Relaxed surfaces of TeLi3O5H (P-1)

Miller indices refer to the conventional cell with roughly a = 5.2 Å, b = 7.7 Å, c = 5.2 Å, alpha = 105.0°, beta = 99.0°, gamma = 108.0°. A slab's termination, or an adsorbate's site, needn't be the most stable one. Unless it was free, the lattice is the bulk crystal's, which may come from another functional.

A (100) slab (6 H, 18 Li, 30 O and 6 Te atoms), relaxed in r2SCAN:
60
Lattice="5.241 0 0 -1.9232 7.43 0 0 0 29.2544" pbc="T T F"
H 2.103 7.416 7.031
O -0.872 5.996 7.166
Li 0.794 5.401 7.947
O 1.867 7.02 7.877
Te 3.517 6.251 8.751
O 2.507 4.668 8.969
O 0.829 0.754 9.052
Li 2.094 2.831 9.224
Li 2.736 0.205 9.47
O -0.22 5.686 9.765
O 3.587 1.952 9.944
Li -0.99 3.947 10.286
O 2.507 6.851 10.42
Te -0.109 1.242 10.746
O 0.798 2.899 10.725
Li 1.581 4.947 10.755
H -0.367 6.922 11.34
O 1.498 0.413 11.668
Li 2.623 2.156 11.79
O 3.297 4.144 11.921
O 4.448 1.467 12.472
O 0.986 5.233 12.742
Li -0.079 3.312 12.786
H 1.084 6.197 12.837
Li 0.769 0.753 13.607
Te 2.616 4.394 13.62
O 1.695 2.757 13.708
O 3.252 6.25 13.924
O 4.153 3.761 14.492
Li 3.416 1.854 14.627
Li -0.166 5.569 14.627
O 0.756 7.376 14.763
O 1.657 4.887 15.33
O -0.104 0.95 15.546
Li 0.821 2.954 15.648
Te 2.292 6.743 15.634
H 3.825 4.94 16.417
Li 1.67 0.395 16.469
O -1.318 5.904 16.512
O 2.384 2.24 16.782
O 1.612 6.993 17.333
Li 4.209 1.552 17.464
O 0.092 3.294 17.587
H 0.034 4.215 17.914
O 0.792 0.808 18.53
Te 1.7 2.465 18.508
Li 3.327 6.19 18.5
O 2.401 4.286 18.834
Li 0.658 7.19 18.968
O 3.245 1.755 19.311
O -0.112 5.451 19.489
Li 4.096 3.502 19.784
Li 4.737 0.876 20.031
O 0.762 2.953 20.203
O 2.402 6.469 20.285
Te 1.392 4.886 20.504
Li -1.126 5.736 21.307
O 3.042 4.117 21.378
O 0.539 5.141 22.088
H 2.805 3.721 22.223

A (11-1) slab (8 H, 24 Li, 40 O and 8 Te atoms), relaxed in r2SCAN:
80
Lattice="6.7466 0 0 0.1028 8.1365 0 0 0 27.2564" pbc="T T F"
H 5.653 2.272 6.825
Li 5.492 5.187 7.245
O 5.493 3.115 7.268
O 5.745 7.128 7.34
O 3.405 1.35 7.447
O 3.659 4.866 7.763
Li 3.89 7.616 7.807
Te 3.648 3.04 8.138
Li 1.646 1.1 8.392
O 1.625 7.209 8.509
O 1.841 3.112 8.659
Li 1.957 5.263 8.817
Te 6.568 7.142 8.995
Li 6.586 3.186 9.154
O 6.461 5.269 9.224
O 6.563 0.968 9.353
O 4.637 7.287 9.719
O 4.407 3.072 9.806
Li 4.491 5.164 9.948
H 4.588 8.122 10.222
H 2.314 0.026 10.329
Li 2.319 3.04 10.623
O 2.19 0.922 10.692
O 2.456 5.087 10.756
O 0.26 7.198 10.999
O 0.346 2.888 11.18
Li 0.342 4.992 11.201
Te 0.268 1.011 11.335
Li 5.022 2.981 11.725
O 5.222 0.953 11.908
O 4.946 5.066 11.888
Li 5.219 7.057 12.022
Te 3.166 5.036 12.471
Li 2.994 1 12.658
O 3.044 3.172 12.661
O 3.28 6.991 12.814
O 0.954 0.961 13.06
O 1.246 5.179 13.152
Li 0.991 2.975 13.325
H 1.085 6.133 13.252
Li 5.803 0.973 13.932
H 5.813 5.951 14.005
O 5.651 6.906 14.105
O 5.841 2.987 14.197
O 3.617 5.094 14.442
O 3.751 0.776 14.595
Li 3.801 2.948 14.598
Te 3.732 7.048 14.785
Li 1.679 5.027 15.235
O 1.573 2.995 15.349
O 1.951 7.019 15.369
Li 1.772 0.967 15.532
Te 6.527 2.937 15.922
O 6.449 1.06 16.077
Li 6.556 7.092 16.055
O 6.637 4.886 16.257
O 4.441 6.998 16.5
Li 4.476 0.908 16.634
O 4.605 3.026 16.564
H 4.48 3.922 16.928
H 2.31 3.963 17.034
Li 2.406 6.921 17.309
O 2.388 0.876 17.45
O 2.261 4.798 17.538
O 0.232 2.98 17.903
O 0.437 6.816 18.032
Li 0.208 0.762 18.102
Te 0.33 4.942 18.262
Li 4.94 6.821 18.439
O 4.954 0.836 18.598
O 5.273 4.876 18.747
Li 5.149 2.848 18.864
Te 3.146 0.908 19.119
Li 3.007 4.469 19.449
O 3.239 7.218 19.493
O 3.39 2.598 19.809
O 1.152 4.956 19.916
O 1.302 0.833 19.988
Li 1.406 6.897 20.012
H 1.142 1.676 20.431

A (001) slab (12 H, 36 Li, 60 O and 12 Te atoms), relaxed in r2SCAN with the first 50 atoms held:
120
Lattice="7.6748 0 0 -3.1713 9.9167 0 0 0 28.947" pbc="T T F"
O 6.12 3.546 11.541
O 4.535 8.505 11.541
Li 5.5 1.503 11.566
Li 3.915 6.462 11.566
Li 0.657 0.666 12.026
Li -0.929 5.625 12.026
O 1.282 2.745 12.51
Li 1.902 4.788 12.485
O -0.303 7.703 12.51
Li 0.317 9.746 12.485
O 3.844 1.833 12.827
O 2.258 6.792 12.827
H 0.395 2.844 12.895
H -1.191 7.802 12.895
Li 4.596 3.918 13.023
Li 3.011 8.877 13.023
O 6.806 0.878 13.359
O 5.22 5.837 13.359
O 1.771 0.398 13.757
O 0.185 5.357 13.757
Te 2.501 2.262 14.072
Te 0.915 7.22 14.072
O 2.922 4.066 14.184
O 1.336 9.024 14.184
Li 5.151 1.333 14.473
Li 3.565 6.291 14.473
O 5.794 3.558 14.763
O 4.208 8.517 14.763
Te 0.126 0.403 14.875
Te -1.46 5.362 14.875
O 0.856 2.267 15.19
O -0.73 7.226 15.19
O 3.496 1.787 15.588
O 1.91 6.746 15.588
Li 4.12 3.706 15.924
Li 2.534 8.664 15.924
O 6.458 0.832 16.12
H 0.646 4.78 16.052
O 4.872 5.791 16.12
H -0.939 9.739 16.052
O -0.241 4.879 16.437
O -1.827 9.838 16.437
Li -0.861 2.836 16.462
Li -2.447 7.794 16.462
Li 1.97 1.999 16.921
Li 0.384 6.958 16.921
Li 4.801 1.162 17.381
O 2.596 4.077 17.406
Li 3.215 6.121 17.381
O 1.01 9.036 17.406
Li 3.602 9.826 7.316
O -0.13 1.604 7.671
H 5.252 5.927 7.717
O -1.598 6.446 7.654
Li 0.618 3.612 7.941
O 2.483 0.496 7.954
O 1.019 5.495 8.041
Li -1.195 8.374 7.979
H 6.813 2.024 8.16
Li 3.376 2.488 8.307
Li 1.746 7.347 8.333
O 3.908 4.456 8.47
O 2.265 9.327 8.459
O -2.805 9.06 8.76
O -1.075 4.015 8.905
Te 1.164 0.973 9.172
Te -0.42 5.897 9.166
O 1.656 2.76 9.303
O 0.021 7.718 9.288
Li 0.574 9.732 9.491
Li 2.301 5.02 9.558
O 4.53 2.207 9.857
O 2.91 7.158 9.905
Te 4.916 4.034 9.964
Te 3.298 8.973 9.991
O 7.19 0.93 10.292
O 5.625 5.894 10.304
O 2.135 0.444 10.687
O 0.564 5.458 10.718
Li 2.846 2.376 11.05
Li 1.207 7.295 11.074
H -0.657 3.503 11.171
O 3.573 4.433 11.234
H -2.241 8.436 11.176
O 1.965 9.399 11.233
O 5.143 3.191 17.713
O 3.579 8.142 17.714
H 1.698 4.121 17.776
H 0.11 9.104 17.771
Li 7.509 0.329 17.873
Li 5.87 5.248 17.897
O 0.477 2.166 18.229
O -1.094 7.179 18.26
O 3.091 1.73 18.643
O 1.526 6.694 18.655
O 5.805 0.466 19.042
Te 3.799 3.59 18.983
Te 2.246 8.568 18.956
O 4.186 5.417 19.09
Li 6.414 2.604 19.389
Li 4.97 7.808 19.456
O -0.615 4.864 19.644
O -2.152 9.823 19.659
Te 1.461 1.727 19.781
Te -0.123 6.65 19.775
O 2.116 3.609 20.042
O 0.674 8.481 20.187
O 4.808 3.168 20.477
O 3.279 8.213 20.488
Li 6.97 0.276 20.614
Li 5.34 5.136 20.64
H 1.902 5.6 20.787
O 0.022 2.129 20.906
Li 0.423 4.012 21.006
O -1.442 7.128 20.993
Li -0.935 9.167 20.968
H 3.464 1.697 21.23
O 2.639 1.178 21.293
O 1.171 6.019 21.276
Li 1.942 7.715 21.631
